Relaxed structures: Pnma CaSnO3(001) on Pnma Sb2S3(100)

2 cells of CaSnO3(001) on 2 of Sb2S3(100), with [010] along [010]; the film is strained by −1.3% and −2.6% in the plane and +1.6% along its normal. The learned potential PET-MAD placed the film on the substrate, for up to three pairs of terminations. DFT then relaxed up to 6 Å on each side of the interface, with the rest of the substrate held and the rest of the film rigid, and the same atoms of each slab alone.

The interface (28 Ca, 84 O, 48 S, 32 Sb and 28 Sn atoms), relaxed in r2SCAN+rVV10:
220
Lattice="7.6777 0 0 0 11.2201 0 0 0 56" pbc="T T F"
S 0.951 2.081 6.964
S 4.79 2.081 6.964
Sb 2.872 0.428 7.654
Sb 6.71 0.428 7.654
S 2.871 4.945 7.705
S 6.71 4.945 7.705
S 0.956 9.772 8.781
S 4.794 9.772 8.781
Sb 0.952 3.829 8.892
Sb 4.791 3.829 8.892
Sb 2.875 7.598 9.642
Sb 6.714 7.598 9.642
S 2.875 1.307 9.925
S 6.713 1.307 9.925
S 0.954 6.249 10.676
S 4.793 6.249 10.676
Sb 0.949 10.801 11.017
Sb 4.788 10.801 11.017
S 2.873 9.023 11.693
S 6.712 9.023 11.693
S 0.96 3.47 12.695
S 4.799 3.47 12.695
Sb 2.879 5.224 13.347
Sb 6.718 5.224 13.347
S 2.879 0.681 13.619
S 6.718 0.681 13.619
S 0.96 6.979 14.468
S 4.799 6.979 14.468
Sb 0.96 1.948 14.712
Sb 4.799 1.948 14.712
Sb 2.879 9.272 15.368
Sb 6.718 9.272 15.368
S 2.879 4.241 15.613
S 6.718 4.241 15.613
S 0.96 10.539 16.462
S 4.799 10.539 16.462
Sb 0.96 5.997 16.733
Sb 4.799 5.997 16.733
S 2.879 7.751 17.386
S 6.718 7.751 17.386
S 0.96 2.14 18.416
S 4.799 2.14 18.416
Sb 2.879 0.387 19.069
Sb 6.718 0.387 19.069
S 2.879 4.929 19.341
S 6.718 4.929 19.341
S 0.96 9.851 20.189
S 4.799 9.851 20.189
Sb 0.96 3.662 20.434
Sb 4.799 3.662 20.434
Sb 2.879 7.558 21.09
Sb 6.718 7.558 21.09
S 2.879 1.369 21.334
S 6.718 1.369 21.334
S 0.96 6.291 22.183
S 4.799 6.291 22.183
Sb 0.96 10.834 22.455
Sb 4.799 10.834 22.455
S 2.879 9.08 23.107
S 6.718 9.08 23.107
S 0.959 3.46 24.093
S 4.798 3.534 24.133
Sb 2.966 5.433 24.892
Sb 6.623 5.432 24.889
S 2.92 0.667 25.108
S 6.678 0.667 25.11
S 4.796 6.881 25.94
S 0.959 7.059 25.997
Sb 4.797 2.178 26.174
Sb 0.959 2.28 26.159
Sb 2.919 9.83 26.628
Sb 6.679 9.83 26.631
S 2.851 4.116 27.046
S 6.743 4.117 27.044
S 0.961 10.634 27.978
S 4.799 10.682 28.067
Sb 0.958 6.192 28.291
Sb 4.795 5.601 28.787
S 2.928 7.734 29.017
S 6.667 7.735 29.016
O 3.394 4.971 30.295
O 6.196 4.974 30.293
O 2.891 10.559 30.486
O 6.711 10.565 30.482
O 0.963 1.604 30.668
Ca 0.96 9.368 30.694
O 0.958 6.258 30.922
Ca 4.803 9.485 31.033
Ca 0.967 3.916 31.099
Sn 2.88 6.659 31.412
Sn 6.715 6.658 31.412
Sn 2.76 0.998 31.454
Sn 6.841 1.001 31.453
Ca 4.799 3.632 31.499
O 4.8 1.369 31.561
O 4.797 7.143 31.825
O 2.595 2.857 32.393
O 7.006 2.861 32.391
O 2.384 8.382 32.423
O 7.207 8.386 32.419
O 2.584 5.666 33.15
O 7.011 5.669 33.151
O 2.549 0.163 33.258
O 7.049 0.163 33.256
O 4.798 9.784 33.439
O 4.799 4.148 33.635
Ca 0.959 7.046 34.084
Sn 2.871 9.536 34.091
Sn 6.726 9.536 34.092
Ca 4.799 0.828 34.227
Ca 0.96 1.43 34.212
Sn 2.876 3.939 34.17
Sn 6.722 3.939 34.17
Ca 4.799 6.484 34.203
O 0.96 3.702 34.73
O 0.96 9.33 34.741
O 3.293 2.271 35.284
O 6.306 2.27 35.282
O 3.3 7.885 35.264
O 6.299 7.884 35.263
O 3.296 5.053 35.833
O 6.301 5.053 35.832
O 3.296 10.663 35.833
O 6.301 10.663 35.832
O 0.96 0.899 36.347
O 0.96 6.509 36.347
Ca 4.797 3.64 36.886
Ca 4.797 9.25 36.886
Sn 2.88 1.118 36.951
Sn 6.718 1.117 36.951
Ca 0.965 4.206 37.017
Sn 2.88 6.728 36.951
Sn 6.718 6.728 36.951
Ca 0.965 9.816 37.017
O 4.8 1.338 37.554
O 4.8 6.948 37.554
O 2.462 2.791 38.071
O 7.135 2.793 38.069
O 2.462 8.402 38.071
O 7.135 8.403 38.069
O 2.465 5.599 38.632
O 7.136 5.598 38.631
O 2.465 11.209 38.632
O 7.136 11.208 38.631
O 4.8 4.139 39.148
O 4.8 9.749 39.148
Ca 0.965 1.401 39.686
Ca 0.965 7.011 39.686
Ca 4.798 0.836 39.815
Sn 2.88 3.924 39.752
Sn 6.719 3.924 39.751
Ca 4.798 6.446 39.815
Sn 2.88 9.534 39.752
Sn 6.719 9.534 39.751
O 0.961 3.706 40.355
O 0.961 9.316 40.355
O 3.296 2.247 40.868
O 6.304 2.247 40.868
O 3.296 7.857 40.868
O 6.304 7.857 40.868
O 3.296 5.053 41.432
O 6.301 5.053 41.431
O 3.296 10.663 41.432
O 6.301 10.663 41.431
O 0.96 0.899 41.947
O 0.96 6.509 41.947
Ca 4.797 3.64 42.486
Ca 4.797 9.25 42.486
Sn 2.88 1.118 42.55
Sn 6.718 1.117 42.551
Ca 0.965 4.206 42.616
Sn 2.88 6.728 42.55
Sn 6.718 6.728 42.551
Ca 0.965 9.816 42.616
O 4.8 1.338 43.153
O 4.8 6.948 43.153
O 2.462 2.791 43.671
O 7.135 2.793 43.669
O 2.462 8.402 43.671
O 7.135 8.403 43.669
O 2.451 5.565 44.218
O 7.147 5.566 44.218
O 2.451 11.175 44.218
O 7.147 11.176 44.218
O 4.799 4.126 44.759
O 4.799 9.736 44.759
Ca 4.801 0.785 45.34
Ca 0.96 1.357 45.308
Ca 4.801 6.395 45.34
Ca 0.96 6.967 45.308
Sn 2.881 3.911 45.374
Sn 6.718 3.912 45.372
Sn 2.881 9.521 45.374
Sn 6.718 9.522 45.372
O 0.961 3.656 46.002
O 0.961 9.266 46.002
O 3.217 2.115 46.286
O 6.381 2.118 46.287
O 3.217 7.725 46.286
O 6.381 7.728 46.287
O 3.25 5.076 47.06
O 6.348 5.079 47.056
O 3.25 10.686 47.06
O 6.348 10.689 47.056
O 0.962 0.746 48.042
O 0.962 6.356 48.042
Sn 2.975 1.262 48.089
Sn 6.628 1.263 48.088
Sn 2.975 6.873 48.089
Sn 6.628 6.873 48.088
Ca 0.966 4.018 48.274
Ca 0.966 9.628 48.274
Ca 4.803 4.053 48.571
Ca 4.803 9.663 48.571
O 4.802 0.758 48.906
O 4.802 6.368 48.906
O 2.815 2.961 49.049
O 6.792 2.962 49.046
O 2.815 8.57 49.049
O 6.792 8.572 49.046

The strained slab of Pnma CaSnO3(001) alone (28 Ca, 84 O and 28 Sn atoms), relaxed in r2SCAN+rVV10:
140
Lattice="7.6777 0 0 0 11.2201 0 0 0 32" pbc="T T F"
O 2.951 4.877 6.712
O 6.648 4.878 6.711
O 2.95 10.488 6.711
O 6.65 10.489 6.71
O 0.961 1.452 6.869
O 0.961 7.06 6.87
Ca 0.961 3.786 7.184
Ca 0.961 9.394 7.184
Ca 4.801 3.811 7.473
Ca 4.801 9.424 7.472
Sn 2.79 0.959 7.67
Sn 6.809 0.959 7.67
O 4.799 1.47 7.719
Sn 2.792 6.569 7.67
Sn 6.808 6.569 7.67
O 4.799 7.083 7.715
O 2.513 2.749 8.697
O 7.084 2.75 8.696
O 2.513 8.359 8.697
O 7.085 8.36 8.696
O 2.538 0.099 9.466
O 7.06 0.099 9.465
O 2.54 5.71 9.466
O 7.059 5.709 9.465
O 4.799 4.176 9.752
O 4.799 9.787 9.751
Ca 0.96 1.44 10.406
Sn 2.879 3.919 10.38
Sn 6.719 3.918 10.381
Ca 0.96 7.051 10.405
Sn 2.88 9.529 10.38
Sn 6.718 9.529 10.381
Ca 4.799 0.86 10.455
Ca 4.799 6.467 10.46
O 0.96 3.699 10.99
O 0.96 9.309 10.99
O 3.309 2.266 11.531
O 6.29 2.265 11.53
O 3.309 7.876 11.532
O 6.289 7.875 11.53
O 3.296 5.04 12.083
O 6.301 5.04 12.082
O 3.296 10.65 12.083
O 6.301 10.65 12.082
O 0.96 0.886 12.597
O 0.96 6.496 12.597
Ca 4.797 3.627 13.136
Ca 4.797 9.237 13.136
Sn 2.88 1.105 13.201
Sn 6.718 1.104 13.201
Sn 2.88 6.715 13.201
Sn 6.718 6.715 13.201
Ca 0.965 4.193 13.267
Ca 0.965 9.803 13.267
O 4.8 1.325 13.803
O 4.8 6.935 13.803
O 2.462 2.778 14.321
O 7.135 2.78 14.319
O 2.462 8.389 14.321
O 7.135 8.39 14.319
O 2.465 5.586 14.882
O 7.136 5.585 14.881
O 2.465 11.196 14.882
O 7.136 11.195 14.881
O 4.8 4.126 15.397
O 4.8 9.736 15.397
Ca 0.965 1.388 15.936
Ca 0.965 6.998 15.936
Sn 2.88 3.91 16.002
Sn 6.719 3.911 16
Sn 2.88 9.521 16.002
Sn 6.719 9.521 16
Ca 4.798 0.823 16.065
Ca 4.798 6.433 16.065
O 0.961 3.693 16.605
O 0.961 9.303 16.605
O 3.296 2.234 17.118
O 6.304 2.234 17.118
O 3.296 7.844 17.118
O 6.304 7.844 17.118
O 3.296 5.04 17.682
O 6.301 5.04 17.681
O 3.296 10.65 17.682
O 6.301 10.65 17.681
O 0.96 0.886 18.197
O 0.96 6.496 18.197
Ca 4.797 3.627 18.735
Ca 4.797 9.237 18.735
Sn 2.88 1.105 18.8
Sn 6.718 1.104 18.8
Sn 2.88 6.715 18.8
Sn 6.718 6.715 18.8
Ca 0.965 4.193 18.866
Ca 0.965 9.803 18.866
O 4.8 1.325 19.403
O 4.8 6.935 19.403
O 2.462 2.778 19.921
O 7.135 2.78 19.918
O 2.462 8.389 19.921
O 7.135 8.39 19.918
O 2.451 5.552 20.468
O 7.147 5.553 20.468
O 2.451 11.162 20.468
O 7.147 11.163 20.468
O 4.799 4.113 21.009
O 4.799 9.723 21.009
Ca 4.801 0.772 21.59
Ca 0.96 1.344 21.558
Sn 2.881 3.898 21.624
Sn 6.718 3.899 21.622
Ca 4.801 6.382 21.59
Ca 0.96 6.954 21.558
Sn 2.881 9.508 21.624
Sn 6.718 9.509 21.622
O 0.961 3.643 22.252
O 0.961 9.253 22.252
O 3.217 2.102 22.536
O 6.381 2.105 22.537
O 3.217 7.712 22.536
O 6.381 7.715 22.537
O 3.25 5.063 23.31
O 6.348 5.066 23.305
O 3.25 10.673 23.31
O 6.348 10.676 23.305
O 0.962 0.733 24.291
Sn 2.975 1.249 24.339
Sn 6.628 1.25 24.338
O 0.962 6.343 24.291
Sn 2.975 6.859 24.339
Sn 6.628 6.86 24.338
Ca 0.966 4.005 24.524
Ca 0.966 9.615 24.524
Ca 4.803 4.04 24.821
Ca 4.803 9.65 24.821
O 4.802 0.745 25.156
O 4.802 6.355 25.156
O 2.815 2.947 25.299
O 6.792 2.949 25.296
O 2.815 8.557 25.299
O 6.792 8.559 25.296
